Relaxed structures from a DFT study of gaseous GaCl2(dmp); name: dichloro(3-dimethylaminopropyl)gallium

They can include metastable forms and fragments. An ion may have rearranged or come apart. Learned potentials proposed many of the starting structures.

The neutral form of GaCl2(dmp) (5 C, 2 Cl, 1 Ga, 12 H and 1 N atoms, singlet), relaxed in ωB97X-D3(BJ):
21
pbc="F F F"
Ga -1.258 -0.086 -1.203
Cl -2.491 -1.869 -1.052
Cl -0.463 0.158 -3.219
C -1.558 1.555 -0.152
C -0.461 1.551 0.928
C 0.793 0.821 0.437
N 0.454 -0.537 -0.069
C 1.567 -1.111 -0.845
C 0.095 -1.447 1.036
H -1.436 2.416 -0.828
H -2.563 1.618 0.287
H -0.829 1.068 1.848
H -0.164 2.57 1.226
H 1.566 0.74 1.222
H 1.228 1.372 -0.412
H 1.253 -2.076 -1.266
H 1.822 -0.44 -1.674
H 2.449 -1.261 -0.198
H 0.935 -1.53 1.748
H -0.145 -2.435 0.625
H -0.794 -1.078 1.562

The cation of GaCl2(dmp) (5 C, 2 Cl, 1 Ga, 12 H and 1 N atoms, charge +1, doublet), relaxed in ωB97X-D3(BJ):
21
pbc="F F F"
Ga -1.274 -0.646 -0.978
Cl -2.75 -1.69 0.096
Cl -0.993 -0.548 -3.061
C -1.631 1.551 -0.351
C -0.519 1.65 0.646
C 0.745 0.925 0.183
N 0.482 -0.538 -0.005
C 1.571 -1.156 -0.815
C 0.384 -1.24 1.307
H -1.46 1.921 -1.372
H -2.673 1.55 -0.009
H -0.844 1.311 1.64
H -0.274 2.726 0.756
H 1.571 1.049 0.901
H 1.073 1.324 -0.788
H 1.358 -2.224 -0.957
H 1.628 -0.666 -1.794
H 2.528 -1.044 -0.284
H 1.337 -1.134 1.845
H 0.174 -2.303 1.134
H -0.432 -0.82 1.907

The anion of GaCl2(dmp) (5 C, 2 Cl, 1 Ga, 12 H and 1 N atoms, charge -1, doublet), relaxed in ωB97X-D3(BJ):
21
pbc="F F F"
Ga -2.016 1.691 -1.841
Cl -0.739 3.594 -1.745
Cl -0.885 0.336 -3.305
C -1.971 0.877 0.013
C -0.688 1.157 0.8
C 0.553 0.514 0.183
N 0.502 -0.948 0.147
C 1.423 -1.49 -0.833
C 0.706 -1.541 1.449
H -2.845 1.276 0.558
H -2.124 -0.209 -0.106
H -0.789 0.831 1.855
H -0.503 2.244 0.836
H 1.468 0.854 0.724
H 0.647 0.869 -0.854
H 1.317 -2.587 -0.879
H 1.185 -1.08 -1.825
H 2.489 -1.259 -0.595
H 1.718 -1.322 1.869
H 0.596 -2.637 1.386
H -0.043 -1.169 2.164

The neutral form of GaCl(dmp) (5 C, 1 Cl, 1 Ga, 12 H and 1 N atoms, doublet), relaxed in ωB97X-D3(BJ):
20
pbc="F F F"
Ga -1.85 0.006 -0.612
Cl -2.986 0.508 1.239
C -0.853 1.626 -1.276
C 0.612 1.442 -0.859
C 0.723 0.621 0.429
N -0.009 -0.663 0.312
C 0.655 -1.584 -0.624
C -0.167 -1.305 1.625
H -1.31 2.482 -0.754
H -0.953 1.799 -2.357
H 1.183 0.947 -1.661
H 1.121 2.406 -0.686
H 0.252 1.174 1.256
H 1.776 0.425 0.705
H 0.684 -1.149 -1.632
H 0.084 -2.521 -0.673
H 1.687 -1.802 -0.296
H 0.817 -1.572 2.049
H -0.695 -0.623 2.303
H -0.773 -2.215 1.515

The cation of GaCl(dmp) (5 C, 1 Cl, 1 Ga, 12 H and 1 N atoms, charge +1, singlet), relaxed in ωB97X-D3(BJ):
20
pbc="F F F"
Ga -1.696 0.249 -0.33
Cl -3.336 -0.987 0.013
C -0.837 1.836 -1.029
C 0.654 1.458 -0.946
C 0.947 0.613 0.301
N 0.011 -0.557 0.388
C 0.409 -1.645 -0.544
C -0.091 -1.084 1.771
H -1.085 2.685 -0.371
H -1.17 2.097 -2.042
H 0.96 0.914 -1.854
H 1.287 2.357 -0.906
H 0.785 1.217 1.206
H 1.986 0.248 0.321
H 0.463 -1.264 -1.574
H -0.331 -2.455 -0.495
H 1.398 -2.038 -0.261
H 0.892 -1.446 2.11
H -0.433 -0.288 2.448
H -0.813 -1.91 1.793

The anion of GaCl(dmp) (5 C, 1 Cl, 1 Ga, 12 H and 1 N atoms, charge -1, singlet), relaxed in ωB97X-D3(BJ):
20
pbc="F F F"
Ga -2.126 -0.063 -0.831
Cl -2.763 0.922 1.397
C -0.89 1.596 -1.285
C 0.571 1.421 -0.846
C 0.682 0.604 0.443
N 0.043 -0.708 0.318
C 0.725 -1.589 -0.613
C -0.149 -1.347 1.61
H -1.349 2.445 -0.747
H -0.94 1.826 -2.367
H 1.156 0.923 -1.641
H 1.096 2.382 -0.668
H 0.146 1.137 1.243
H 1.746 0.486 0.757
H 0.734 -1.151 -1.621
H 0.181 -2.543 -0.675
H 1.775 -1.791 -0.304
H 0.82 -1.577 2.106
H -0.751 -0.687 2.249
H -0.709 -2.286 1.474
